Relaxed crystal structures

ZnGaON (Pca21), relaxed in r2SCAN:
{"group": "Pca2_1", "cell": {"a": 5.561, "b": 6.41, "c": 5.206}, "sites": [["Zn", "4a", 0.0791, 0.1336, 0], ["Ga", "4a", 0.0876, 0.6168, -0.0008], ["O", "4a", 0.0735, 0.1325, 0.6095], ["N", "4a", 0.0905, 0.6184, 0.6305]]}

CdInON (Pca21), relaxed in r2SCAN:
{"group": "Pca2_1", "cell": {"a": 6.21, "b": 7.165, "c": 5.734}, "sites": [["Cd", "4a", 0.0804, 0.1326, 0], ["In", "4a", 0.0868, 0.6176, -0.0007], ["O", "4a", 0.0727, 0.1335, 0.6047], ["N", "4a", 0.0905, 0.618, 0.6268]]}

CdAlON (Pca21), relaxed in r2SCAN:
{"group": "Pca2_1", "cell": {"a": 5.696, "b": 6.824, "c": 5.234}, "sites": [["Cd", "4a", 0.0674, 0.1502, 0], ["Al", "4a", 0.0896, 0.6062, -0.0128], ["O", "4a", 0.0395, 0.1562, 0.5591], ["N", "4a", 0.1097, 0.5846, 0.6296]]}
